Relaxed surfaces of SiZn2S2 (Cm)

Miller indices refer to the conventional cell with roughly a = 16.7 Å, b = 3.8 Å, c = 25.3 Å, beta = 102.1°. A slab's termination, or an adsorbate's site, needn't be the most stable one. Unless it was free, the lattice is the bulk crystal's, which may come from another functional.

A (001) slab (16 S, 8 Si and 16 Zn atoms), relaxed in r2SCAN with the first 24 atoms held:
40
Lattice="3.816 0 0 -1.908 8.3379 0 0 0 37.8597" pbc="T T F"
Zn 1.908 6.618 11.901
S 0 7.933 12.222
Zn 0 3.544 13.147
S 1.908 4.862 13.459
Zn 1.908 0.478 14.368
S 0 1.788 14.706
Zn 1.908 5.75 15.598
S 0 7.062 15.932
Zn 0 2.672 16.852
S 1.908 3.994 17.15
Zn 0 7.949 18.076
S 0 0.914 18.42
Zn 1.908 4.883 19.288
S 0 6.198 19.643
Zn 0 1.842 20.552
S 1.908 3.137 20.824
Zn 0 7.029 21.804
S 0 0.023 22.144
Zn 1.908 3.827 23.07
S 0 5.269 23.32
Si 0 0.704 24.316
Si 1.908 2.014 24.533
Si 0 5.886 25.494
Si 1.908 7.206 25.808
S 0 3.706 7.144
Zn 1.908 2.557 7.454
S 1.908 0.487 8.442
Zn 1.908 7.53 8.377
Zn 0 4.404 9.358
S 1.908 5.706 9.749
Zn 1.908 1.357 10.7
S 0 2.676 10.959
Si 1.908 2.795 26.742
Si 0 4.138 27.022
Si 1.908 8.112 28.029
Si 1.908 1.099 28.366
Zn 0 5.219 29.202
S 1.908 6.587 29.542
Zn 1.908 2.598 30.216
S 0 3.619 30.893

A (001) slab (16 S, 8 Si and 16 Zn atoms), relaxed in r2SCAN with the first 24 atoms held:
40
Lattice="3.816 0 0 -1.908 8.3379 0 0 0 37.8463" pbc="T T F"
Zn 1.908 1.35 11.957
S 0 2.656 12.305
Zn 1.908 6.618 13.201
S 0 7.933 13.522
Zn 0 3.544 14.447
S 1.908 4.862 14.759
Zn 1.908 0.478 15.668
S 0 1.788 16.006
Zn 1.908 5.75 16.898
S 0 7.062 17.232
Zn 0 2.672 18.152
S 1.908 3.994 18.45
Zn 0 7.949 19.376
S 0 0.914 19.719
Zn 1.908 4.883 20.588
S 0 6.198 20.943
Zn 0 1.842 21.852
S 1.908 3.137 22.124
Zn 0 7.029 23.104
S 0 0.023 23.444
Zn 1.908 3.827 24.37
S 0 5.269 24.62
Si 0 0.704 25.616
Si 1.908 2.014 25.833
S 1.908 6.761 7.213
Zn 0 5.612 7.527
Zn 1.908 2.247 8.416
S 0 3.547 8.522
Zn 1.908 7.468 9.423
S 1.908 0.433 9.812
Zn 0 4.416 10.775
S 1.908 5.739 11.025
Si 0 5.909 26.795
Si 1.908 7.229 27.124
Si 1.908 2.798 28.056
Si 0 4.122 28.289
Si 1.908 8.234 29.337
Si 1.908 1.185 29.739
Zn 0 5.611 30.102
S 1.908 6.673 30.89

A (110) slab (48 S, 24 Si and 48 Zn atoms), relaxed in r2SCAN with the first 47 atoms held:
120
Lattice="8.5534 0 0 -3.3665 24.8462 0 0 0 24.8178" pbc="T T F"
S 0.947 10.443 10.321
Si 7.557 0.156 10.368
Zn 1.813 12.589 10.417
S 1.796 6.757 10.692
S 4.358 19.155 10.686
Si 5.022 21.332 10.734
Zn 2.659 8.905 10.787
S 2.638 3.083 11.06
S 5.227 15.445 11.062
Zn 3.505 5.211 11.157
Zn 6.131 17.585 11.167
S 6.079 11.745 11.434
Si -0.189 24.071 11.368
Zn 4.186 1.378 11.496
Zn -1.613 13.898 11.529
S 6.925 8.057 11.804
S 0.918 20.386 11.798
Si 1.52 22.564 11.832
Zn -0.763 10.206 11.9
S 7.771 4.38 12.174
S 1.824 16.723 12.181
Zn 0.085 6.525 12.27
Zn 2.634 18.89 12.263
Si 8.399 0.632 12.497
Zn 0.894 2.756 12.636
S 2.667 13.026 12.551
Zn 3.531 15.176 12.646
S 3.515 9.329 12.922
Si -2.68 21.652 12.873
Si -1.908 23.847 12.945
Zn 4.376 11.482 13.016
S 4.368 5.624 13.294
S -1.585 17.959 13.3
Zn -0.912 20.209 13.347
Zn 5.226 7.784 13.388
S 5.162 1.892 13.655
S -0.75 14.299 13.667
Zn 6.097 4.111 13.763
Zn 0.116 16.443 13.763
S 0.096 10.62 14.036
Si 2.381 22.98 13.969
Si 6.705 0.334 14.083
Zn 0.962 12.766 14.132
S 0.945 6.935 14.407
S 3.506 19.333 14.401
Si 4.171 21.51 14.449
Zn 1.808 9.083 14.502
S 2.618 6.376 6.817
S 5.008 19.002 6.906
Si 5.197 21.258 6.979
S 3.52 2.697 7.245
S 5.979 15.295 7.255
S 6.875 11.625 7.603
Zn 3.96 4.801 7.8
Zn 3.598 7.971 7.81
Zn -2.177 17.42 7.844
Si 2.832 21.854 7.924
S -0.785 7.883 7.964
S 1.685 20.045 8.031
Zn 4.831 1.129 8.159
Zn -1.224 13.767 8.171
Si 1.335 23.617 8.196
S 0.072 4.176 8.306
S 2.57 16.433 8.364
Zn 0.842 6.318 8.492
Zn -0.405 10.031 8.51
Zn 3.37 18.52 8.464
Zn 1.739 2.685 8.827
S 3.392 12.818 8.776
Zn 4.252 14.949 8.819
Si -2.018 21.402 8.973
Si 1.044 0.443 9.147
Si -0.91 23.437 9.149
Zn 5.201 11.563 9.193
S 4.472 9.21 9.323
Zn -0.15 20.044 9.492
S 5.252 5.436 9.588
Zn 6.233 7.588 9.619
S -0.746 17.792 9.605
S 6.126 1.794 10.003
Zn 7.111 3.997 9.956
S 0.098 14.128 10.004
Zn 1.009 16.271 9.958
Si 3.161 22.842 10.169
S 1.919 3.285 14.714
S 4.403 15.618 14.774
Zn 2.692 5.428 14.935
Zn 5.3 17.79 14.923
S 5.263 11.899 15.144
Si -1.06 24.124 15.148
Zn 3.304 1.41 15.214
Zn 6.114 14.065 15.316
Zn 7.578 6.67 15.524
S 6.06 8.288 15.536
Zn 1.531 19.126 15.513
S -0.109 20.602 15.606
Si 0.756 22.695 15.616
Zn 0.013 2.878 15.826
Zn 7.08 10.453 15.821
S 6.967 4.543 15.949
Zn 2.513 15.219 15.897
S 0.987 16.937 15.982
Si 7.842 0.749 16.199
Zn 3.366 11.406 16.258
S 1.805 13.142 16.366
Zn 4.122 7.785 16.629
S 2.553 9.386 16.714
Si 4.385 22.211 16.691
Zn 4.959 4.007 16.931
Si -2.603 23.977 16.925
Zn -1.033 16.562 17.012
Si 5.814 0.281 17.074
S 3.463 5.682 17.118
S 5.813 18.025 17.161
Zn 5.465 20.226 17.236
S 4.35 1.856 17.374
Zn -0.296 12.738 17.458
S -1.709 14.498 17.473
Si 2.146 22.898 17.528
S -0.815 10.696 17.917

A (10-2) slab (32 S, 16 Si and 32 Zn atoms), relaxed in r2SCAN with the first 32 atoms held:
80
Lattice="3.816 0 0 0 37.4385 0 0 0 24.1025" pbc="T T F"
Si 1.908 6.861 10.205
Si 1.908 9.225 10.305
Zn 1.908 0.031 10.408
S 1.908 16.436 10.448
Zn 1.908 18.786 10.436
S 1.908 25.778 10.459
Zn 1.908 28.125 10.457
S 1.908 35.092 10.499
Si 0 10.062 11.336
Zn 0 3.109 11.368
Zn 0 12.389 11.442
Zn 0 21.889 11.549
S 0 0.777 11.605
S 0 19.534 11.557
S 0 28.897 11.569
Zn 0 31.249 11.561
Si 1.908 6.144 12.497
S 1.908 3.913 12.628
S 1.908 13.303 12.585
Zn 1.908 15.626 12.617
S 1.908 22.681 12.648
Zn 1.908 25.025 12.65
S 1.908 31.995 12.688
Zn 1.908 34.341 12.69
Si 0 9.204 13.5
Si 0 6.871 13.639
Zn 0 0.037 13.784
S 0 16.397 13.754
Zn 0 18.814 13.769
S 0 25.786 13.77
Zn 0 28.135 13.761
S 0 35.125 13.794
S 0 6.846 6.957
S 0 16.331 6.964
S 0 25.625 6.995
S 0 35.031 7.095
Zn 0 8.927 7.549
Zn 0 18.392 7.524
Si 0 37.052 7.468
Zn 0 27.679 7.552
Si 1.908 0.696 8.032
S 1.908 10.124 8.133
Si 1.908 2.981 8.203
S 1.908 19.569 8.163
S 1.908 28.886 8.177
Zn 1.908 12.368 8.742
Zn 1.908 21.742 8.709
Zn 1.908 31.044 8.736
Si 0 6.191 9.007
Si 0 3.865 9.066
Zn 0 15.877 9.139
S 0 13.413 9.236
Zn 0 25.173 9.174
S 0 22.741 9.335
S 0 32.079 9.331
Zn 0 34.506 9.318
Si 1.908 10.114 14.535
Si 1.908 12.457 14.744
S 1.908 0.921 14.806
S 1.908 19.634 14.795
S 1.908 29.006 14.802
Zn 1.908 22.043 14.954
Zn 1.908 31.487 15.01
Zn 1.908 3.452 15.056
Si 0 13.203 15.822
Zn 0 6.155 16.023
Si 0 15.521 16.034
S 0 3.814 16.146
S 0 22.557 16.066
Zn 0 24.8 16.073
S 0 31.936 16.124
Zn 0 34.204 16.097
Zn 1.908 27.408 16.241
Zn 1.908 8.674 16.329
Zn 1.908 36.816 16.289
Zn 1.908 18.167 16.505
S 1.908 6.785 17.323
Si 1.908 16.036 17.315
S 1.908 25.583 17.273
S 1.908 34.967 17.295

A (201) slab (32 S, 16 Si and 32 Zn atoms), relaxed in r2SCAN with the first 33 atoms held:
80
Lattice="3.816 0 0 1.908 28.3283 0 0 0 28.1971" pbc="T T F"
S 3.816 3.576 11.256
Zn 1.908 13.76 11.329
S 1.908 16.048 11.572
Zn 3.816 26.364 11.671
S 1.908 0.33 11.985
Zn 3.816 10.54 12.071
Si 1.908 23.193 12.223
S 3.816 12.851 12.337
S 1.908 25.424 12.674
Zn 1.908 7.3 12.792
Si 3.816 20.072 12.905
S 1.908 9.605 13.047
Si 3.816 22.371 13.266
Zn 3.816 4.09 13.543
S 3.816 6.392 13.796
Zn 1.908 16.792 13.795
Si 1.908 19.169 13.922
Zn 1.908 0.859 14.275
S 1.908 3.164 14.531
Zn 3.816 13.339 14.631
S 3.816 15.739 14.857
Zn 1.908 25.942 15.035
Zn 1.908 10.118 15.335
S 1.908 28.257 15.251
S 1.908 12.42 15.587
Zn 3.816 22.779 15.561
S 3.816 25.079 16.039
Zn 3.816 6.91 16.086
Si 1.908 19.662 16.195
S 3.816 9.213 16.343
S 1.908 21.865 16.703
Zn 1.908 3.689 16.822
Si 3.816 16.357 17.004
S 3.816 7.415 7.041
Zn 3.816 5.317 7.385
S 1.908 20.038 7.53
S 1.908 4.063 7.909
Zn 1.908 17.895 7.918
S 3.816 16.577 8.084
Zn 1.908 1.891 8.26
Zn 3.816 14.437 8.512
Si 3.816 23.435 8.558
S 3.816 0.755 8.667
S 1.908 13.263 8.917
Zn 1.908 26.818 8.899
Zn 1.908 11.016 9.224
Zn 3.816 7.577 9.255
S 3.816 25.771 9.363
Si 1.908 20.476 9.645
S 3.816 9.986 9.739
Si 1.908 22.854 9.877
Zn 1.908 4.581 10.326
S 1.908 6.851 10.476
Si 3.816 19.554 10.641
Zn 3.816 17.202 10.693
Zn 3.816 1.296 11.127
S 1.908 5.987 17.045
Si 3.816 18.699 17.086
Zn 3.816 0.432 17.53
S 3.816 2.72 17.843
Zn 1.908 13.17 17.94
Si 1.908 15.636 18.168
Zn 3.816 25.04 18.436
S 3.816 27.676 18.468
Zn 3.816 9.521 18.728
S 3.816 12.044 18.739
Zn 1.908 21.984 19.13
Si 3.816 18.798 19.394
S 1.908 24.285 19.426
Zn 1.908 6.596 19.52
S 1.908 8.903 19.725
Si 1.908 17.485 19.86
Zn 1.908 0.85 20.027
S 3.816 20.869 20.064
Zn 3.816 3.529 20.289
S 3.816 5.736 20.423
Zn 3.816 13.103 20.668
Si 1.908 15.641 21.232
S 1.908 2.523 21.299
Si 3.816 14.761 22.231
